Relaxed structures from a DFT study of CO adsorbed on Si-terminated hexagonal MoSi2(10-11)

They can include metastable forms and reference structures, such as a clean host or a free molecule. Learned potentials proposed many of the starting structures, and made any amorphous part.

A slab (CMo18OSi42), relaxed in rev-vdW-DF2 with the first 27 atoms held:
62
Lattice="10.3614 0 0 -1.1248 10.3002 0 0 0 22.5" pbc="T T F"
Si 4.466 0.665 6
Si 9.451 2.389 6.018
Si 7.545 4.098 6
Si 2.169 5.822 6.018
Si 0.262 7.532 6
Si 5.248 9.255 6.018
Si 1.502 1.751 6.596
Si 4.58 5.184 6.596
Si 7.659 8.617 6.596
Si 7.383 1.099 7.139
Mo 5.476 2.832 7.148
Si 0.1 4.532 7.139
Mo 8.555 6.265 7.148
Si 3.179 7.965 7.139
Mo 1.273 9.699 7.148
Mo 9.818 0.487 7.717
Mo 2.536 3.92 7.717
Mo 5.614 7.354 7.717
Si 3.408 1.566 8.296
Mo 8.417 3.292 8.287
Si 6.487 4.999 8.296
Mo 1.134 6.726 8.287
Si -0.796 8.433 8.296
Mo 4.213 10.159 8.287
Si 0.491 2.657 8.839
Si 3.57 6.09 8.839
Si 6.649 9.524 8.839
Si 1.396 0.371 9.372
Si 6.377 2.092 9.429
Si 4.451 3.808 9.367
Si 9.44 5.53 9.429
Si 7.55 7.235 9.374
Si 2.166 8.968 9.419
Si 8.785 1.473 10.062
Si 1.484 4.915 10.08
Si 4.575 8.334 10.079
Mo 2.364 2.559 10.477
Mo 5.424 5.969 10.488
Mo 8.507 9.421 10.48
Si 4.279 0.831 10.594
Si 7.357 4.268 10.614
Si 0.07 7.696 10.575
Mo 6.709 0.187 11.159
Mo 9.803 3.611 11.172
Mo 2.498 7.067 11.169
Mo 8.347 6.49 11.611
Mo 1.061 9.896 11.606
Mo 5.269 3.047 11.747
Si 0.311 1.253 11.837
Si 3.374 4.731 11.839
Si 6.481 8.147 11.855
Si 7.748 2.348 12.209
Si 0.377 5.857 12.237
Si 3.48 9.255 12.225
Si 3.019 1.663 12.812
Si 1.504 3.505 12.828
Si 6.322 5.295 12.839
Si 4.548 6.916 12.829
Si 9.393 8.602 12.82
Si 8.774 0.013 12.861
C 5.286 2.77 13.754
O 5.399 2.629 14.904

A slab (CMo18OSi42), relaxed in rev-vdW-DF2 with the first 27 atoms held:
62
Lattice="10.3614 0 0 -1.1248 10.3002 0 0 0 22.5" pbc="T T F"
Si 4.466 0.665 6
Si 9.451 2.389 6.018
Si 7.545 4.098 6
Si 2.169 5.822 6.018
Si 0.262 7.532 6
Si 5.248 9.255 6.018
Si 1.502 1.751 6.596
Si 4.58 5.184 6.596
Si 7.659 8.617 6.596
Si 7.383 1.099 7.139
Mo 5.476 2.832 7.148
Si 0.1 4.532 7.139
Mo 8.555 6.265 7.148
Si 3.179 7.965 7.139
Mo 1.273 9.699 7.148
Mo 9.818 0.487 7.717
Mo 2.536 3.92 7.717
Mo 5.614 7.354 7.717
Si 3.408 1.566 8.296
Mo 8.417 3.292 8.287
Si 6.487 4.999 8.296
Mo 1.134 6.726 8.287
Si -0.796 8.433 8.296
Mo 4.213 10.159 8.287
Si 0.491 2.657 8.839
Si 3.57 6.09 8.839
Si 6.649 9.524 8.839
Si 1.386 0.373 9.374
Si 6.351 2.086 9.446
Si 4.476 3.801 9.375
Si 9.449 5.545 9.419
Si 7.548 7.244 9.379
Si 2.161 8.969 9.425
Si 8.767 1.49 10.122
Si 1.495 4.909 10.068
Si 4.582 8.348 10.078
Mo 2.35 2.56 10.473
Mo 5.425 5.987 10.483
Mo 8.473 9.431 10.502
Si 4.271 0.843 10.598
Si 7.356 4.283 10.554
Si 0.068 7.705 10.577
Mo 2.502 7.04 11.147
Mo 9.792 3.646 11.154
Mo 6.704 0.182 11.381
Mo 5.265 3.053 11.629
Mo 8.353 6.472 11.613
Mo 1.05 9.911 11.611
Si 0.366 1.337 11.841
Si 3.404 4.708 11.844
Si 6.471 8.1 11.828
Si 0.395 5.832 12.219
Si 3.37 9.168 12.184
Si 7.714 2.577 12.272
Si 3.179 1.751 12.829
Si 1.495 3.494 12.84
Si 6.308 5.167 12.829
Si -0.917 8.53 12.826
Si 8.989 0.042 12.894
Si 4.574 6.876 12.854
C 6.367 0.339 13.36
O 6.157 0.418 14.503
